Relaxed structures: amorphous SiO2/HfO2 with an oxide layer of 75% Ge and 25% Ho

Each slab has the added oxide between SiO2 below and HfO2 above. Learned potentials melted, quenched and relaxed it. DFT then relaxed only its middle, for up to 12 steps.

A slab (Ge6Hf24Ho2O111Si24), relaxed in r2SCAN:
167
Lattice="10.5 0 0 0 10.5 0 0 0 30" pbc="T T F"
O 2.996 5.014 5.454
O 5.246 6.572 5.795
O 5.366 3.873 5.855
Si 4.455 5.193 6.157
O 0.257 4.085 6.418
O 7.318 8.254 6.389
Si 1.819 4.564 6.521
O 7.016 1.911 6.594
O 10.146 8.079 6.743
Si 5.887 7.631 6.88
O 3.101 0.407 6.975
O 2.465 3.141 7.043
Si 5.922 2.995 7.115
O 4.772 8.794 7.132
O 1.563 6.036 7.185
Si 8.675 8.676 7.227
O 8.685 10.321 7.276
Si 8.118 1.306 7.628
Si 0.922 7.451 7.624
O 2.119 8.527 7.561
Si 3.167 1.871 7.723
O 9.255 2.443 7.739
Si 3.418 9.474 7.708
O 4.248 5.209 7.815
O 4.739 2.2 7.871
Si 10.026 3.853 7.872
O 6.521 4.073 8.206
O 9.201 5.213 8.272
O 6.17 6.789 8.253
Si 5.619 5.339 8.725
O 8.483 7.932 8.653
O 7.323 1.287 9.042
O 0.644 3.569 9.026
O 0.328 7.123 9.118
O 2.486 1.594 9.179
Si 9.276 6.598 9.171
O 3.622 9.763 9.311
Si 1.4 2.488 10.022
O 5.337 5.485 10.319
Si 7.373 0.372 10.421
O 6.141 9.758 10.354
O 8.724 6.243 10.612
Si 4.524 9.734 10.623
O 8.884 10.265 10.561
O 0.284 1.528 10.745
O 2.26 3.301 11.104
O 1.187 9.65 11.063
O 3.793 8.451 11.348
Si 10.331 0.075 11.358
O 4.105 0.451 11.612
O 7.016 1.204 11.783
O 6.313 3.639 11.752
Si 5.78 5.136 11.825
Si 2.337 8.925 11.977
Si 8.543 5.955 12.158
O 1.647 7.518 12.368
O 9.053 4.463 12.512
O 6.952 6.098 12.454
Si 6.274 2.316 12.681
O 9.97 10.278 12.898
O 4.564 5.191 12.972
O 9.511 7.012 12.986
O 4.714 2.129 13.149
Ho 2.641 3.47 13.063
O 1.005 5.217 13.119
Si 3.873 0.532 13.275
Si 0.615 6.773 13.28
O 2.752 9.742 13.317
O 0.57 2.784 13.467
Si 10.271 4.12 13.533
O 7.117 2.579 14.049
O 5.185 10.323 14.065
O 2.725 1.502 14.163
O 5.257 7.474 14.494
Ge 4.847 5.805 14.642
O 0.738 7.347 14.817
Ho 9.797 9.361 14.763
Ge 5.886 9.036 14.95
O 9.882 4.727 14.98
O 3.163 5.677 15.219
O 7.601 9.048 15.305
O 0.692 0.109 15.542
O 5.984 4.817 15.546
Si 1.839 1.198 15.551
Ge 6.838 3.174 15.665
Ge 1.931 6.697 16.012
O 1.215 2.566 16.203
O 8.414 3.065 16.384
O 3.055 0.566 16.453
O 5.818 2.15 16.636
O 2.512 8.193 16.626
Hf 10.23 3.808 16.661
O 5.54 9.226 16.696
O 0.973 5.665 17.062
O 9.454 9.186 17.212
Hf 3.676 9.583 17.448
Hf 7.487 9.052 17.563
O 7.56 0.588 18.127
O 7.092 7.174 18.272
Ge 6.283 1.897 18.363
O 4.071 4.392 18.506
O 9.405 4.37 18.523
O 6.646 3.732 18.63
O 4.378 7.324 18.573
O 4.906 0.699 18.681
Hf 0.353 9.136 18.738
O 10.31 0.787 18.758
Hf 5.596 5.657 18.844
O 1.26 3.653 18.851
O 9.719 7.338 18.854
O 2.363 10.01 18.972
Hf 0.512 5.749 19.173
O 1.59 7.589 19.17
Ge 0.622 2.15 19.505
O 7.579 9.187 19.764
Hf 8.532 0.456 20.052
O 7.262 2.003 20.148
Hf 3.163 3.868 20.131
Hf 8.191 3.917 20.095
Hf 8.248 7.272 20.141
Hf 3.288 7.347 20.211
Hf 3.644 0.536 20.259
O 7.105 5.62 20.316
O 2.091 1.903 20.374
O 2.046 5.565 20.458
O 9.771 2.373 20.642
O 10.019 9.393 20.571
O 4.511 2.341 20.724
O 9.662 5.637 20.724
O 4.555 5.703 20.655
O 4.286 9.157 20.725
O 3.316 0.479 22.33
O 8.567 0.479 22.32
O 3.317 3.957 22.329
O 8.568 3.956 22.321
O 3.329 7.467 22.325
O 8.581 7.467 22.316
O 0.597 0.469 22.526
O 5.845 0.469 22.525
O 0.597 3.963 22.527
O 5.846 3.963 22.525
O 0.608 7.466 22.517
O 5.856 7.467 22.513
Hf 4.729 2.216 22.816
Hf 9.98 2.215 22.809
Hf 4.741 5.715 22.807
Hf 9.993 5.714 22.803
Hf 4.74 9.217 22.809
Hf 9.993 9.216 22.801
Hf 2.071 0.467 23.917
Hf 7.324 0.468 23.908
Hf 2.072 3.962 23.916
Hf 7.324 3.962 23.909
Hf 2.079 7.465 23.91
Hf 7.33 7.465 23.901
O 0.923 2.215 24.339
O 3.367 2.218 24.298
O 6.176 2.217 24.338
O 8.617 2.217 24.289
O 0.934 5.719 24.334
O 3.375 5.715 24.28
O 6.185 5.72 24.329
O 8.625 5.714 24.271
O 0.933 9.213 24.332
O 3.374 9.218 24.281
O 6.186 9.214 24.331
O 8.626 9.219 24.27

A slab (Ge6Hf24Ho2O111Si24), relaxed in r2SCAN:
167
Lattice="10.5 0 0 0 10.5 0 0 0 29" pbc="T T F"
O 10.183 8.895 5.104
O 0.717 1.18 5.327
O 9.416 6.224 5.375
O 10.373 3.712 5.453
O 7.665 4.291 5.725
O 4.187 0.811 5.822
Si 0.645 10.102 5.799
O 5.076 3.48 5.867
Si 9.2 7.764 5.87
O 7.568 8.087 5.924
O 2.51 2.918 6.004
Si 9.216 4.729 6.029
O 2.205 9.547 5.955
Si 0.905 2.618 6.13
O 4.89 8.663 6.277
Si 3.995 2.358 6.396
O 5.842 6.102 6.434
Si 6.223 4.49 6.473
Si 3.746 9.859 6.495
Si 6.169 7.696 6.733
O 10.27 10.38 7.133
O 9.73 7.758 7.405
O 0.59 2.769 7.75
O 9.373 4.705 7.659
O 4.166 2.169 8.016
O 6.368 3.982 8.001
Si 9.988 9.17 8.146
O 3.679 10.112 8.116
O 6.127 0.39 8.297
O 6.428 7.874 8.356
Si 10.389 3.931 8.672
Si 4.596 0.791 8.778
O 0.977 9.071 8.767
O 8.571 9.499 8.823
Si 7.442 4.199 9.244
Si 7.423 0.053 9.252
O 7.591 5.773 9.349
O 0.95 4.79 9.467
O 9.056 3.556 9.596
Si 6.666 7.031 9.728
O 8.356 1.271 9.756
O 4.26 0.894 10.341
O 1.801 7.109 10.412
Si 0.983 8.532 10.352
O 5.317 6.615 10.509
O 7 3.409 10.581
O 6.616 10.053 10.554
O 9.936 8.046 10.664
Si 1.501 5.558 10.801
O 7.517 7.745 10.866
Si 8.316 2.411 10.953
O 2.75 4.68 11.312
O 1.13 9.712 11.404
Si 8.746 8.194 11.73
Si 4.251 1.13 11.942
O 9.69 2.492 11.892
O 0.31 5.472 11.919
Si 6.912 0.101 12.038
Si 5.085 6.55 12.135
O 7.468 1.592 12.163
O 4.335 2.701 12.195
O 3.655 7.263 12.386
O 8.339 9.706 12.358
O 5.407 0.188 12.642
Si 3.647 4.106 12.565
Ho 10.39 0.454 12.708
O 2.866 0.75 12.694
O 4.946 5.041 12.665
O 6.257 7.221 13.01
O 9.219 7.508 13.136
Ge 0.064 6.377 13.385
O 8.142 5.179 13.565
O 1.393 7.436 13.746
Si 3.012 7.572 13.841
O 2.668 4.098 13.856
Ho 9.276 3.421 14.029
O 3.395 9.103 14.122
Si 2.781 0.057 14.161
Ge 7.274 6.514 14.315
O 1.188 0.004 14.443
O 9.339 1.243 14.472
O 0.08 5.202 14.681
O 3.71 6.73 15
O 3.484 0.901 15.34
O 6.219 0.714 15.351
O 0.932 2.69 15.437
O 6.167 5.524 15.395
O 7.001 7.992 15.361
Ge 2.235 3.896 15.571
O 7.939 3.041 15.778
Hf 8.071 0.849 16.011
O 8.74 6.347 15.967
O 9.394 9.695 15.981
Ge 4.85 0.316 16.324
Hf 0.564 0.845 16.271
Hf 5.133 7.277 16.297
O 3.712 3.679 16.456
Ge 10.404 5.746 16.563
Hf 7.425 4.695 16.724
O 1.555 5.121 16.692
O 4.6 9.113 16.66
Hf 8.51 8.287 17.103
O 9.481 1.377 17.432
O 10.409 7.235 17.544
O 7.257 9.905 17.52
O 6.743 6.752 17.602
O 1.875 0.855 17.673
O 9.403 4.665 17.658
O 3.913 6.477 17.86
O 4.976 0.949 17.96
O 6.185 4.264 18.195
Hf 4.207 4.405 18.235
O 10.007 9.462 18.645
Hf 6.266 10.153 19.248
O 3.276 3.1 19.297
O 8.302 7.729 19.319
Hf 9.906 0.86 19.426
Hf 2.974 1.192 19.386
Ge 9.863 4.466 19.429
O 10.293 2.843 19.474
O 5.479 8.244 19.515
Hf 6.763 6.459 19.556
Hf 10.451 7.738 19.569
O 1.879 8.156 19.571
Hf 3.641 7.391 19.677
O 0.635 5.611 19.802
O 8.286 5.114 20.05
O 4.503 0.094 20.148
O 8.038 0.288 20.055
O 4.714 5.628 20.067
O 1.248 0.418 20.158
O 2.962 1.513 21.725
O 6.461 1.511 21.726
O 9.967 1.516 21.727
O 2.96 6.763 21.724
O 6.464 6.76 21.721
O 9.972 6.765 21.724
O 2.958 4.235 21.922
O 6.46 4.233 21.918
O 9.961 4.236 21.918
O 2.962 9.486 21.925
O 6.461 9.483 21.919
O 9.963 9.486 21.924
Hf 1.212 0.101 22.211
Hf 4.711 0.099 22.21
Hf 8.211 0.098 22.211
Hf 4.709 5.348 22.204
Hf 8.21 5.348 22.206
Hf 1.21 5.353 22.208
Hf 2.957 2.763 23.311
Hf 6.458 2.762 23.31
Hf 9.961 2.765 23.311
Hf 2.962 8.012 23.31
Hf 6.461 8.009 23.308
Hf 9.964 8.014 23.312
O 1.211 1.471 23.683
O 4.709 1.466 23.683
O 8.207 1.466 23.682
O 1.207 3.913 23.737
O 4.71 3.908 23.732
O 8.209 3.909 23.733
O 1.211 6.719 23.684
O 4.713 6.714 23.677
O 8.212 6.716 23.677
O 1.213 9.162 23.741
O 4.713 9.156 23.735
O 8.21 9.158 23.736

A slab (Ge6Hf24Ho2O111Si24), relaxed in r2SCAN:
167
Lattice="10.5 0 0 0 10.5 0 0 0 29" pbc="T T F"
O 1.71 0.561 5.098
O 2.025 3.406 5.225
O 8.828 3.955 5.536
O 2.77 6.049 5.488
O 9.518 6.581 5.478
O 4.935 7.755 5.601
O 2.35 8.626 5.606
O 10.242 9.147 5.572
Si 1.447 2 5.819
O 10.325 1.927 5.941
Si 1.227 9.735 5.941
O 7.623 1.511 6.046
Si 3.375 7.465 6.056
Si 2.111 4.739 6.202
O 7.717 8.217 6.152
Si 8.882 2.516 6.313
Si 9.522 5.212 6.32
Si 9.323 7.994 6.26
Si 6.15 8.318 6.572
O 0.576 4.932 6.7
O 5.924 9.937 6.665
Si 6.875 0.625 7.213
O 2.175 1.933 7.276
O 3.033 4.495 7.497
O 1.116 10.161 7.531
O 8.635 5.38 7.688
O 3.365 7.484 7.681
O 9.944 7.774 7.766
O 8.842 2.826 7.911
O 5.944 7.46 7.952
O 8.086 10.448 8.058
O 5.98 1.523 8.205
Si 1.67 0.915 8.428
Si 8.258 4.146 8.663
Si 4.543 7.228 8.771
O 6.67 3.954 8.886
Si 3.423 4.447 9.04
O 2.899 0.113 9.156
Si 5.795 2.664 9.307
O 4.276 3.123 9.296
Si 10.363 8.029 9.311
O 4.322 5.755 9.411
O 0.861 1.804 9.487
O 1.429 8.386 9.512
Si 8.27 10.301 9.701
O 4.109 8.337 9.9
O 9.37 9.16 9.875
O 2.104 4.207 9.955
Si 2.726 9.218 10.001
O 8.934 4.228 10.119
O 10.108 6.784 10.317
O 6.78 10.051 10.357
O 8.902 1.017 10.608
Si 1.536 2.816 10.587
O 6.16 2.076 10.759
O 2.72 2.004 11.302
Si 6.146 0.6 11.463
O 2.417 9.771 11.497
O 0.393 3.238 11.624
Si 9.424 3.932 11.621
Si 9.977 6.827 11.94
O 4.668 0.331 12.002
Si 3.075 0.629 12.086
Ge 8.719 1.247 12.363
O 8.642 7.708 12.35
O 8.49 2.969 12.505
O 9.542 5.302 12.451
O 7.147 0.595 12.746
O 0.767 7.09 12.807
O 10.02 0.675 13.364
O 6.533 5.975 13.43
O 2.518 0.972 13.552
Ge 7.757 7.181 13.749
O 6.782 8.502 14.402
Hf 4.934 5.544 14.528
Ho 0.815 5.808 14.547
O 3.02 6.037 14.702
O 3.111 9.253 14.795
Si 2.72 0.259 14.983
O 8.963 6.622 14.996
Ge 10.109 0.397 15.109
O 5.154 3.817 15.308
O 9.52 9.303 15.281
O 0.553 3.892 15.627
O 1.27 0.398 15.844
O 3.788 1.154 15.799
O 9.367 1.801 15.87
O 5.331 6.756 16.014
O 0.807 7.388 16.08
Ge 6.364 8.28 16.091
Ho 3.053 7.761 16.235
Ge 9.538 7.8 16.293
Si 10.241 2.984 16.639
Hf 4.527 2.667 16.749
O 5.114 9.226 16.794
O 7.868 8.262 16.949
O 9.353 3.887 17.701
O 5.822 1.701 17.912
O 0.475 2.134 17.881
O 3.538 3.907 17.946
O 9.575 6.82 17.963
O 2.842 9.36 18.018
O 9.788 10.164 18.019
O 6.416 4.17 18.169
O 3.321 6.716 18.198
O 3.105 1.368 18.33
Hf 1.292 0.204 18.364
O 6.481 6.656 18.45
Hf 4.695 10.443 18.423
Hf 8.116 5.289 18.56
Hf 4.799 5.413 18.701
O 6.713 9.876 18.777
Ge 8.393 10.296 19.027
Hf 6.41 2.688 19.715
Hf 10.156 2.86 19.713
Hf 2.879 7.911 19.724
O 1.072 9.054 19.661
Hf 2.983 2.807 19.78
Hf 10.14 7.629 19.781
O 1.294 3.85 19.949
Hf 6.515 8.047 19.867
O 4.672 9.007 19.864
O 8.341 1.288 19.978
O 8.263 3.813 19.979
O 4.769 3.875 20.135
O 8.501 8.926 20.125
O 1.193 1.25 20.153
O 4.884 1.258 20.236
O 8.361 6.434 20.247
O 1.304 6.598 20.257
O 4.778 6.572 20.326
O 3.046 2.409 21.883
O 6.546 2.416 21.888
O 10.04 2.413 21.877
O 3.054 7.657 21.878
O 6.561 7.664 21.882
O 10.045 7.659 21.873
O 3.051 5.13 22.079
O 6.55 5.136 22.085
O 10.05 5.13 22.074
O 3.053 10.382 22.07
O 6.551 10.386 22.077
O 10.047 10.385 22.067
Hf 1.299 0.997 22.356
Hf 4.801 1 22.368
Hf 8.299 1.004 22.362
Hf 1.3 6.243 22.36
Hf 4.801 6.248 22.367
Hf 8.303 6.252 22.364
Hf 3.047 3.659 23.47
Hf 6.548 3.666 23.474
Hf 10.046 3.66 23.466
Hf 3.052 8.911 23.461
Hf 6.556 8.914 23.467
Hf 10.051 8.912 23.457
O 1.291 2.363 23.831
O 4.794 2.366 23.844
O 8.299 2.371 23.84
O 1.3 7.616 23.826
O 4.806 7.616 23.837
O 8.31 7.62 23.839
O 1.298 4.807 23.894
O 4.795 4.809 23.899
O 8.3 4.814 23.895
O 1.302 10.057 23.881
O 4.801 10.057 23.891
O 8.304 10.064 23.888

A slab (Ge6Hf24Ho2O111Si24), relaxed in r2SCAN:
167
Lattice="10.5 0 0 0 10.5 0 0 0 29" pbc="T T F"
O 8.546 9.016 5.069
O 9.991 1.163 5.266
O 8.214 6.169 5.298
O 1.482 3.083 5.694
O 9.409 3.753 5.711
Si 7.879 7.685 5.832
Si 9.007 10.452 5.82
O 6.736 4.058 5.894
O 7.59 0.715 6.037
O 2.165 5.665 5.978
O 6.249 7.796 5.987
Si 10.462 2.546 6.055
Si 8.198 4.75 6.141
O 4.088 3.887 6.315
O 3.49 7.952 6.281
Si 2.477 4.132 6.462
O 5.176 10.099 6.503
Si 4.969 8.501 6.725
Si 5.566 3.624 6.943
Si 2.273 7.023 6.876
O 0.841 7.789 6.925
Si 6.334 0.602 7.055
O 9.816 9.944 7.145
O 5.664 2.043 7.256
O 8.616 7.689 7.27
O 2.634 1.139 7.358
O 10.492 2.224 7.637
Si 10.016 8.405 7.646
O 8.33 4.993 7.758
O 2.137 4.033 8.047
O 5.89 4.426 8.342
O 4.992 8.235 8.314
O 6.987 0.029 8.42
O 2.608 6.528 8.401
Si 2.628 0.501 8.738
O 2.867 9.366 8.87
Si 7.31 4.896 9.022
Si 10.431 1.62 9.115
Si 1.94 5.192 9.18
O 10.48 8.406 9.228
O 0.95 0.273 9.379
O 6.946 6.405 9.529
O 9.025 1.01 9.568
Si 4.079 8.494 9.585
O 0.398 5.432 9.786
Si 7.786 10.479 9.772
O 3.111 1.458 10.03
O 8.041 8.905 9.972
O 0.541 2.648 10.206
O 8.35 4.331 10.17
Si 0.652 9.37 10.326
O 2.729 4.479 10.426
O 4.186 7.114 10.488
Si 7.588 7.472 10.564
Ge 2.245 2.817 10.723
Si 9.584 5.269 10.783
O 4.396 9.599 10.773
O 6.947 0.542 11.013
O 8.958 6.752 11.081
O 1.907 8.854 11.208
O 10.117 9.877 11.466
O 6.474 7.808 11.688
Si 4.976 7.128 11.955
Si 3.316 9.32 11.975
O 9.902 4.718 12.298
O 2.285 2.749 12.467
Si 6.995 0.727 12.581
O 5.307 5.841 12.809
O 3.978 8.119 12.832
O 2.99 0.058 12.898
O 6.96 2.31 12.892
Si 9.96 10.149 13.055
O 8.374 0.037 13.281
O 0.346 0.919 13.523
Ge 2.037 1.379 13.485
O 5.918 10.45 13.493
Ge 9.344 5.1 13.911
O 10.342 8.825 13.902
O 8.524 6.706 14.29
Si 6.858 2.897 14.411
O 7.89 4.205 14.41
O 5.478 3.693 14.71
Ho 6.242 5.944 14.707
O 2.674 1.521 15.074
O 0.026 5.15 15.083
Ge 9.546 7.905 15.186
Hf 6.903 10.108 15.186
O 7.176 1.669 15.419
O 5.91 8.102 15.404
O 2.296 4.23 15.5
O 4.003 6.22 15.587
O 8.441 9.058 15.888
O 3.122 9.043 16.11
Hf 4.068 4.122 16.197
Ge 4.345 7.789 16.223
Hf 3.687 0.56 16.416
O 0.176 7.446 16.427
O 5.583 10.264 16.65
Hf 1.153 5.251 16.764
O 5.873 5.217 16.927
O 4.692 2.249 17.028
O 10.336 4.174 17.736
Ho 1.309 8.845 17.841
O 2.878 4.307 17.883
O 2.482 0.338 17.951
O 2.157 6.913 18.008
O 4.753 7.87 18.018
O 7.712 0.256 18.055
O 7.417 7.099 18.22
Hf 6.499 9.048 18.297
Hf 6.331 1.837 18.431
O 7.354 3.687 18.414
Ge 6.504 5.416 18.566
O 9.987 9.023 19.17
O 5.264 10.372 19.151
Hf 9.262 3.912 19.368
O 9.936 1.999 19.514
O 4.913 5.457 19.474
Hf 3.433 7.011 19.54
O 4.775 2.272 19.63
Hf 8.937 0.364 19.705
Hf 3.464 0.466 19.735
Hf 3.405 3.758 19.691
O 10.076 5.765 19.732
Hf 8.903 7.268 19.715
O 2.596 8.966 19.929
O 7.559 5.525 20.105
O 7.468 8.989 20.112
O 7.389 1.707 20.165
O 2.292 2.084 20.17
O 2.378 5.475 20.234
O 3.468 0.247 21.784
O 8.72 0.249 21.793
O 3.467 3.751 21.786
O 8.717 3.752 21.793
O 3.469 7.249 21.785
O 8.72 7.248 21.792
O 0.941 0.254 21.984
O 6.193 0.256 21.984
O 0.939 3.753 21.981
O 6.192 3.755 21.984
O 0.942 7.253 21.983
O 6.193 7.255 21.986
Hf 2.055 2.005 22.269
Hf 7.307 2.005 22.276
Hf 2.056 5.503 22.269
Hf 7.307 5.504 22.278
Hf 2.057 9.003 22.27
Hf 7.308 9.005 22.277
Hf 4.72 0.253 23.369
Hf 9.972 0.253 23.376
Hf 4.72 3.753 23.37
Hf 9.972 3.753 23.375
Hf 4.72 7.253 23.371
Hf 9.972 7.253 23.375
O 3.425 2.002 23.74
O 8.677 2.005 23.749
O 3.427 5.505 23.741
O 3.427 9.001 23.742
O 0.618 2.004 23.797
O 5.866 2.004 23.797
O 0.62 5.502 23.796
O 5.867 5.503 23.798
O 8.678 5.505 23.751
O 0.619 9.004 23.796
O 5.867 9.006 23.797
O 8.678 9.001 23.75

A slab (Ge6Hf24Ho2O111Si24), relaxed in r2SCAN:
167
Lattice="10.5 0 0 0 10.5 0 0 0 29" pbc="T T F"
O 1.194 2.421 5.078
O 9.444 0.815 5.437
O 3.773 2.955 5.503
O 1.853 4.984 5.46
O 1.628 7.661 5.556
O 5.391 8.342 5.712
O 7.312 9.922 5.737
Si 2.246 3.444 5.795
O 3.962 6.274 5.782
O 5.031 0.62 5.852
Si 0.433 1.247 5.9
O 1.341 10.381 5.856
O 9.752 8.802 6.026
Si 2.404 6.354 6.151
O 6.418 5.698 6.283
Si 0.856 8.887 6.294
Si 5.823 9.786 6.325
Si 8.786 10.09 6.289
Si 4.861 2.137 6.41
O 6.269 3.005 6.422
Si 5.295 6.881 6.425
Si 6.443 4.4 7.275
O 0.125 1.775 7.403
O 2.088 3.343 7.394
O 2.34 6.485 7.78
O 1.108 8.76 7.892
O 8.699 10.322 7.905
O 4.353 1.982 7.961
O 5.27 7.155 8.027
O 5.719 9.681 7.954
O 5.158 4.375 8.27
O 7.704 4.504 8.306
Si 0.986 2.712 8.383
Si 1.553 7.498 8.793
Si 5.941 8.342 8.883
O 0.121 3.906 9.03
Si 5.083 2.95 9.104
O 7.508 8.245 9.31
Si 8.567 9.643 9.355
O 1.395 1.75 9.631
O 0.512 6.447 9.673
O 6.583 2.928 9.83
Si 7.32 4.431 9.908
O 9.854 8.883 9.864
O 2.463 8.058 9.989
Si 0.805 4.861 10.137
O 4.975 8.651 10.121
O 2.406 4.621 10.271
O 7.821 0.12 10.418
O 4.162 2.796 10.373
O 3.049 0.07 10.64
O 8.626 5.048 10.569
O 6.14 5.427 10.621
Si 3.52 9.028 10.732
Ho 9.066 7.159 10.88
Si 1.855 1.099 11.055
Si 3.205 3.64 11.328
O 0.416 4.447 11.651
O 0.734 0.245 11.897
O 2.319 2.408 11.961
Si 7.639 10.363 12.043
Ge 5.585 5.436 12.296
O 3.713 8.715 12.302
O 8.906 9.321 12.339
O 6.327 9.44 12.266
O 4.054 4.561 12.373
O 9.415 6.265 12.806
Si 10.409 9.756 12.925
O 7.751 1.112 12.999
O 5.565 7.031 12.995
Si 5.164 8.609 13.024
Si 10.353 4.924 13.052
O 0.514 8.264 13.131
O 6.805 4.677 13.269
O 9.386 3.844 13.807
O 0.882 5.605 14.115
O 10.177 10.493 14.35
Ge 10.376 7.079 14.41
Ge 8.041 4.944 14.492
O 4.995 9.257 14.486
Ho 8.608 1.757 14.848
O 8.802 6.349 15.207
O 4.373 1.855 15.376
O 7.542 3.685 15.593
O 0.394 7.991 15.786
O 5.026 4.912 15.904
O 1.937 0.495 16.173
Ge 5.261 8.905 16.157
O 6.951 1.299 16.342
Hf 5.727 2.989 16.295
O 4.113 7.531 16.448
O 6.825 8.251 16.433
Hf 0.268 9.922 16.358
O 9.529 0.96 16.644
Ge 3.471 1.072 16.642
Si 4.73 6.088 16.914
O 4.45 10.118 17.201
O 3.736 2.484 17.793
O 9.155 9.271 17.799
Hf 8.015 0.6 17.977
O 3.527 5.72 17.993
O 5.934 6.305 18.014
O 1.267 9.214 18.114
O 0.94 2.728 18.213
O 6.163 3.254 18.232
O 1.049 5.858 18.3
O 8.417 5.677 18.436
Hf 7.634 7.738 18.361
O 8.573 2.591 18.483
Hf 2.24 7.528 18.459
Hf 2.258 4.081 18.627
O 6.697 9.565 18.585
Ge 7.772 4.082 19.019
O 3.932 7.863 19.524
O 9.163 0.549 19.704
Hf 10.441 9.499 19.725
O 3.913 0.687 19.752
Hf 10.29 2.329 19.772
Hf 4.953 2.373 19.767
Hf 10.135 5.907 19.813
Hf 5.008 6 19.835
O 9.214 7.729 19.792
Hf 5.122 9.671 19.798
O 3.886 4.162 19.953
O 6.398 0.939 20.201
O 9.169 4.153 20.241
O 6.45 7.567 20.189
O 1.261 7.66 20.203
O 1.062 0.695 20.287
O 1.192 4.24 20.294
O 6.498 4.466 20.26
O 0.028 2.494 21.887
O 5.278 2.493 21.889
O 0.026 5.996 21.886
O 5.276 5.996 21.887
O 0.027 9.496 21.886
O 5.276 9.493 21.886
O 2.556 2.487 22.083
O 7.805 2.488 22.084
O 2.555 5.986 22.083
O 7.805 5.986 22.085
O 2.555 9.487 22.083
O 7.805 9.487 22.082
Hf 1.442 0.737 22.372
Hf 6.692 0.736 22.371
Hf 1.442 4.237 22.371
Hf 6.692 4.238 22.372
Hf 1.443 7.737 22.369
Hf 6.692 7.737 22.371
Hf 4.028 2.486 23.473
Hf 9.279 2.487 23.473
Hf 4.027 5.986 23.472
Hf 9.279 5.987 23.471
Hf 4.028 9.485 23.471
Hf 9.278 9.487 23.472
O 0.074 0.742 23.845
O 5.324 0.739 23.843
O 0.074 4.242 23.841
O 5.323 4.241 23.844
O 0.074 7.742 23.842
O 5.323 7.742 23.844
O 2.883 0.736 23.897
O 8.133 0.737 23.896
O 2.882 4.236 23.898
O 8.133 4.237 23.9
O 2.883 7.735 23.895
O 8.134 7.737 23.897
